Relaxed point defects in AgBS2 (I-42d)

Each is one defect in a periodic cell, named by the atoms that it adds and removes. Nearby atoms may have rearranged, and its site needn't be the most stable one. Unless it was free, the lattice is the bulk crystal's, which may come from another functional.

As in place of one S atom (Ag12AsB12S23, charge +2, atomic moments summing to 0.7 μB), relaxed in HSE06:
48
Lattice="-2.7494 -8.2482 4.2697 -8.2482 2.7494 4.2697 -8.2482 -2.7494 -4.2697" pbc="T T T"
Ag -8.239 -5.4 -2.204
B -11 -2.726 -2.14
B -5.486 -2.865 -1.98
S -9.609 -7.32 -1.181
S -9.588 -1.874 -1.066
S -4.124 -1.898 -1.075
S -12.347 -3.599 -1.032
S -6.866 -3.698 -0.936
Ag -10.991 -5.537 -0.015
B -13.738 -2.746 0.021
Ag -10.979 -0.028 0.024
Ag -5.483 -0.038 -0.016
Ag -5.503 -5.586 0.107
B -8.236 -2.758 0.06
S -1.891 -1.358 1.037
As -9.16 -9.624 1.07
S -12.871 -6.866 1.066
S -7.415 -6.916 1.085
S -14.622 -4.117 1.061
S -9.136 -4.133 1.086
S -3.637 -4.122 1.056
S -7.369 -1.363 1.106
S -12.899 -1.343 1.062
Ag -11.01 -8.233 2.141
Ag -5.491 -8.219 2.127
B -13.727 -5.47 2.108
B -8.255 -5.498 2.128
Ag -11.017 -2.749 2.098
B -8.265 0.015 2.14
Ag -5.465 -2.734 2.181
S -9.633 -6.4 3.196
S -4.096 -6.37 3.209
S -15.088 -6.346 3.207
S -6.861 -4.651 3.186
S -12.369 -4.604 3.187
S -9.635 -0.878 3.192
S -6.875 0.901 3.216
B -16.47 -5.414 4.119
Ag -8.214 -2.738 4.235
B -11.009 -5.503 4.26
B -5.503 -5.514 4.281
B -10.984 -0.023 4.27
S -11.882 -6.859 5.34
S -6.379 -6.868 5.347
S -10.112 -4.12 5.291
Ag -8.246 -5.444 6.415
B -10.979 -2.746 6.356
Ag -11.013 -5.507 8.511

As in place of one S atom (Ag12AsB12S23, charge +1), relaxed in HSE06:
48
Lattice="-2.7494 -8.2482 4.2697 -8.2482 2.7494 4.2697 -8.2482 -2.7494 -4.2697" pbc="T T T"
B -10.997 -2.723 -2.127
B -5.483 -2.816 -2.008
S -9.597 -7.329 -1.179
S -12.365 -3.6 -1.052
S -4.102 -1.901 -1.061
S -6.856 -3.674 -0.954
S -9.617 -1.876 -1.036
Ag -10.985 -5.524 -0.02
B -8.242 -2.767 0.045
B -2.74 -2.759 0.02
B -13.736 -2.74 0.019
Ag -10.991 0.004 0.029
Ag -5.48 -0.042 -0.013
Ag -5.49 -5.588 0.088
S -12.866 -6.871 1.045
As -9.162 -9.615 1.07
S -7.424 -6.919 1.094
S -14.613 -4.117 1.053
S -9.136 -4.136 1.084
S -3.632 -4.122 1.064
S -7.376 -1.368 1.102
S -12.894 -1.346 1.059
S -1.884 -1.349 1.055
Ag -10.996 -8.239 2.128
B -13.724 -5.479 2.098
B -8.262 -5.51 2.125
Ag -16.465 -2.658 2.072
Ag -11.006 -2.729 2.12
B -8.262 0.011 2.144
Ag -5.483 -2.752 2.172
S -9.641 -6.401 3.21
S -4.124 -6.374 3.182
S -15.079 -6.342 3.183
S -6.878 -4.652 3.193
S -12.361 -4.616 3.179
S -9.623 -0.868 3.218
S -6.879 0.897 3.212
B -16.473 -5.445 4.126
B -11.011 -5.505 4.26
B -5.499 -5.519 4.263
Ag -8.221 -2.746 4.253
S -11.876 -6.866 5.343
S -6.377 -6.864 5.349
S -10.129 -4.119 5.299
Ag -13.746 -5.5 6.381
Ag -8.252 -5.446 6.416
B -10.99 -2.736 6.371
Ag -10.991 -5.504 8.529

As in place of one S atom (Ag12AsB12S23, atomic moments summing to 0.6 μB), loosely relaxed in HSE06:
48
Lattice="-2.7494 -8.2482 4.2697 -8.2482 2.7494 4.2697 -8.2482 -2.7494 -4.2697" pbc="T T T"
B -5.497 -2.823 -2.069
B -11.013 -2.738 -2.138
S -9.598 -7.304 -1.175
S -12.376 -3.63 -1.07
S -9.636 -1.895 -1.063
S -4.098 -1.919 -1.1
S -6.852 -3.674 -0.959
Ag -10.999 -5.54 -0.003
B -13.749 -2.766 -0.015
B -8.264 -2.777 0.013
Ag -5.48 -0.075 -0.041
Ag -11.02 -0.019 -0.001
S -14.623 -4.128 1.045
S -1.902 -1.355 1.043
As -9.19 -9.623 1.054
S -12.888 -6.871 1.071
S -7.408 -6.853 1.096
S -9.157 -4.128 1.081
S -3.633 -4.12 1.053
S -12.893 -1.402 1.059
S -7.401 -1.371 1.058
Ag -5.503 -8.222 2.13
B -13.735 -5.471 2.119
B -8.268 -5.478 2.143
B -2.757 -5.465 2.128
Ag -10.988 -2.697 2.125
Ag -5.501 -2.737 2.107
Ag -16.452 -2.638 2.066
B -8.261 0.004 2.126
Ag -11.003 -8.204 2.152
S -15.09 -6.306 3.226
S -4.142 -6.34 3.201
S -12.344 -4.616 3.172
S -6.884 -4.614 3.199
S -9.603 -0.869 3.233
S -6.863 0.872 3.161
S -9.618 -6.368 3.253
B -16.495 -5.414 4.192
Ag -8.261 2.71 4.245
B -11.01 -5.5 4.278
B -5.515 -5.497 4.267
Ag -13.722 -2.85 4.335
Ag -8.261 -2.783 4.303
B -10.995 -0.012 4.27
S -11.895 -6.876 5.335
S -6.4 -6.869 5.334
S -10.151 -4.129 5.362
Ag -8.214 -5.421 6.449

As in place of one S atom (Ag12AsB12S23, charge -1), loosely relaxed in HSE06:
48
Lattice="-2.7494 -8.2482 4.2697 -8.2482 2.7494 4.2697 -8.2482 -2.7494 -4.2697" pbc="T T T"
B -11.008 -2.757 -2.167
S -9.592 -7.291 -1.149
S -12.361 -3.665 -1.095
S -4.088 -1.959 -1.129
S -9.646 -1.907 -1.101
S -6.844 -3.683 -0.991
Ag -5.479 -0.098 -0.122
B -8.276 -8.179 -0.013
Ag -11.002 -5.543 0.026
B -13.737 -2.804 -0.048
B -8.275 -2.792 -0.04
As -9.266 -9.629 1.045
S -14.606 -4.144 1.037
S -12.892 -1.424 1.025
S -7.415 -1.384 0.992
S -1.885 -1.355 1.001
S -12.872 -6.882 1.123
S -7.409 -6.828 1.125
S -9.15 -4.117 1.078
S -3.623 -4.123 1.051
Ag -16.444 -2.661 2.044
B -13.727 -5.467 2.14
Ag -10.987 -2.68 2.09
Ag -5.519 -2.728 2.053
B -13.772 -0.054 2.137
B -8.25 -0.031 2.099
Ag -5.501 -8.215 2.163
Ag -10.923 -8.146 2.178
B -8.258 -5.44 2.172
B -2.765 -5.446 2.171
S -6.833 0.803 3.098
S -4.15 -6.32 3.234
S -12.332 -4.598 3.184
S -6.869 -4.569 3.216
S -9.584 -0.894 3.228
S -15.086 -6.271 3.255
S -9.589 -6.296 3.318
Ag -13.772 -8.269 4.233
Ag -8.202 2.641 4.224
B -11.002 -5.465 4.309
B -5.51 -5.477 4.288
Ag -13.733 -2.844 4.348
B -10.987 -0.024 4.254
Ag -8.284 -2.803 4.352
S -11.896 -6.88 5.334
S -6.417 -6.872 5.326
S -10.159 -4.119 5.428
Ag -8.203 -5.413 6.53
